Relaxed point defects in SnGe2O6 (C2/c)

Each is one defect in a periodic cell, named by the atoms that it adds and removes. Nearby atoms may have rearranged, and its site needn't be the most stable one. Unless it was free, the lattice is the bulk crystal's, which may come from another functional.

One interstitial F atom (FGe16O48Sn8, charge -1), loosely relaxed in r2SCAN:
73
Lattice="-9.9923 0 0.1738 -1.7813 9.0602 5.3143 1.7813 9.0602 -5.3143" pbc="T T T"
O -4.576 9.142 -4.835
O -7.331 8.502 -4.365
Ge -1.679 8.27 -3.94
O -7.061 11.151 -3.931
Ge -5.656 8.26 -3.778
O -5.269 6.558 -3.72
Sn -8.662 10.012 -3.746
O -0.246 11.18 -3.613
O 0.014 8.438 -3.333
O -2.762 8.862 -2.71
O -0.457 4.706 -2.465
O -0.449 13.84 -2.424
O -5.48 8.943 -2.179
O -3.231 5.202 -1.866
O -3.221 14.229 -1.867
O -8.23 9.705 -1.713
O -3.005 11.433 -1.561
O -2.889 2.547 -1.355
O -7.963 6.996 -1.367
Ge -7.553 5.307 -1.281
Sn -4.539 3.63 -1.223
Ge -1.546 5.343 -1.244
Ge -2.588 9.778 -1.22
Sn -4.499 12.68 -1.241
Ge -7.552 14.369 -1.206
Ge -1.516 14.589 -1.222
O -6.122 2.446 -1.059
Sn -9.551 8.164 -1.111
Ge -6.529 9.849 -1.115
O -1.153 7.021 -1.029
O -6.109 11.531 -1.033
O -0.862 9.724 -0.658
O -5.875 5.143 -0.642
O -5.84 14.23 -0.634
O -8.605 4.426 -0.194
O -8.468 13.234 -0.235
F -0.137 15.357 -0.093
O -3.586 9.078 0.001
O -1.508 13.362 0.059
O -1.347 4.46 0.245
O -6.411 9.111 0.457
O -4.12 3.894 0.822
O -4.154 12.905 0.831
O -9.153 8.383 0.93
O -3.943 6.613 0.998
O -3.821 15.644 1.091
Ge -8.436 3.778 1.421
Sn -5.452 5.426 1.423
Sn -0.473 9.934 1.411
O -8.807 11.023 1.448
Ge -8.4 12.716 1.426
Ge -2.443 12.798 1.406
Sn -5.425 14.493 1.401
Ge -2.432 3.799 1.46
Ge -7.469 8.237 1.535
O -7.081 6.543 1.585
Ge -3.464 8.197 1.557
O -2.009 11.146 1.712
O -6.744 3.877 2.021
O -1.717 8.394 1.997
O -6.723 12.932 2.05
O -4.534 9.304 2.422
O -9.483 13.644 2.444
O -9.472 4.71 2.47
O -7.293 8.898 3.14
O -3.307 7.273 3.584
O -10.046 9.653 3.634
Ge -4.333 9.896 4.042
O -9.719 7.007 4.051
Sn -1.423 8.052 4.083
Ge -8.35 9.821 4.194
O -2.664 9.69 4.691
O -5.431 9.182 5.21

One interstitial F atom (FGe16O48Sn8, charge +1), loosely relaxed in r2SCAN:
73
Lattice="-9.9923 0 0.1738 -1.7813 9.0602 5.3143 1.7813 9.0602 -5.3143" pbc="T T T"
O -7.343 8.372 -4.548
Sn 1.33 9.952 -4.193
Ge -1.688 8.308 -4.049
O -0.318 11.048 -4.007
Ge -5.678 8.241 -3.858
O -5.286 6.6 -3.462
O 0.013 8.406 -3.434
O -2.728 9.276 -3.003
O -5.611 9.336 -2.496
O -7.739 13.172 -2.519
O -0.497 4.446 -2.184
O -0.542 13.288 -2.216
O -8.586 9.752 -1.933
O -3.301 5.156 -1.769
O -3.236 14.265 -1.815
O -8.026 6.95 -1.563
Sn 0.377 8.043 -1.363
Ge -2.481 9.964 -1.426
O -2.849 11.642 -1.402
Sn -4.61 3.606 -1.182
Ge -7.632 5.294 -1.191
Ge -1.62 5.307 -1.151
F -7.584 10.489 -1.171
Ge -7.582 14.341 -1.226
Ge -1.525 14.352 -1.229
O -1.28 7.02 -1.112
Sn -4.498 12.743 -1.128
O -6.17 2.42 -0.858
Ge -5.521 9.576 -0.776
O -0.894 9.641 -0.729
O -5.947 5.153 -0.56
O -5.924 14.166 -0.528
O -3.717 9.068 -0.366
O -5.593 11.26 -0.399
O -8.671 4.78 0.128
O -8.687 13.879 0.06
O -6.26 8.38 0.225
O -6.353 17.84 0.201
O -1.398 13.879 0.445
O -1.443 4.685 0.47
O -9.089 8.427 0.807
O -4.188 3.877 0.859
O -4.074 13.068 0.896
O -8.863 2.045 1.014
O -3.903 6.574 1.125
O -8.85 11.167 1.138
Ge -3.461 8.23 1.296
O -3.917 15.698 1.315
Ge -2.494 3.677 1.445
Sn -10.412 10.016 1.447
Ge -8.454 3.672 1.468
Sn -5.502 5.416 1.469
Ge -7.456 8.154 1.511
O -2.008 11.183 1.452
Ge -8.493 12.834 1.455
Ge -2.392 12.884 1.5
Sn -5.478 14.506 1.511
O -1.759 8.448 1.792
O -7.122 6.496 1.93
O -6.78 3.809 2.145
O -6.814 12.958 2.097
O -4.496 9.255 2.251
O -9.602 13.328 2.723
O -7.222 9.277 2.832
O -9.987 9.662 3.462
O -9.715 6.935 3.675
Sn -1.296 8.107 3.849
O -2.904 6.975 3.902
Ge -4.359 9.866 3.894
O -4.772 11.55 3.876
Ge -8.304 9.817 4.113
O -2.648 9.649 4.434
O -5.373 8.885 4.934

One interstitial F atom (FGe16O48Sn8, atomic moments summing to 0.9 μB), loosely relaxed in r2SCAN:
73
Lattice="-9.9923 0 0.1738 -1.7813 9.0602 5.3143 1.7813 9.0602 -5.3143" pbc="T T T"
O -4.581 8.813 -5.058
O -7.375 8.367 -4.491
Ge -1.729 8.3 -4.028
Sn 1.305 9.909 -4.008
Ge -5.703 8.227 -3.839
O -0.285 11.081 -3.776
O -5.321 6.549 -3.556
O -0.032 8.378 -3.435
O -2.74 9.249 -2.962
O -5.522 9.26 -2.446
O -0.517 13.506 -2.279
O -0.501 4.441 -2.249
O -3.299 5.15 -1.815
O -8.227 9.521 -1.838
O -3.269 14.268 -1.827
O -8.041 6.842 -1.573
O -2.948 2.496 -1.395
Sn 0.428 8.06 -1.395
Ge -2.491 9.936 -1.376
O -2.76 11.658 -1.441
Sn -4.587 3.581 -1.197
Ge -7.616 5.197 -1.249
Ge -1.609 5.309 -1.207
O -1.232 7.006 -1.155
Sn -4.461 12.672 -1.161
Ge -7.602 14.353 -1.219
Ge -1.572 14.417 -1.227
Ge -6.557 9.824 -1.139
F -7.089 11.598 -1.093
O -6.143 2.394 -0.89
O -0.823 9.67 -0.773
O -5.929 5.109 -0.594
O -5.93 14.077 -0.568
O -5.165 10.878 -0.404
O -3.587 9.039 -0.318
O -8.66 4.576 0
O -8.691 13.739 0.011
O -6.445 8.681 0.191
O -1.448 4.608 0.377
O -1.406 13.839 0.41
O -4.177 3.873 0.857
O -9.18 8.304 0.85
O -4.084 13.022 0.86
O -8.792 11.029 1.128
O -8.882 2.015 1.23
O -3.925 6.608 1.167
O -3.942 15.679 1.239
Ge -3.48 8.287 1.274
Sn -0.428 9.935 1.263
Sn -5.489 5.41 1.443
O -1.987 11.149 1.438
Ge -8.449 12.712 1.405
Ge -8.488 3.684 1.484
Ge -2.48 3.707 1.462
Ge -7.502 8.154 1.479
Ge -2.391 12.84 1.457
Sn -5.491 14.483 1.467
O -7.118 6.484 1.795
O -1.783 8.434 1.878
O -6.774 12.888 2.055
O -6.806 3.795 2.157
O -4.514 9.213 2.334
O -9.598 4.481 2.574
O -9.565 13.239 2.654
O -7.257 9.161 2.885
O -10.005 9.683 3.49
O -9.727 6.987 3.877
Sn -1.34 8.153 3.921
Ge -4.334 9.861 3.947
O -2.975 7.052 4.05
Ge -8.317 9.786 4.132
O -2.649 9.703 4.558
O -5.421 8.977 4.995
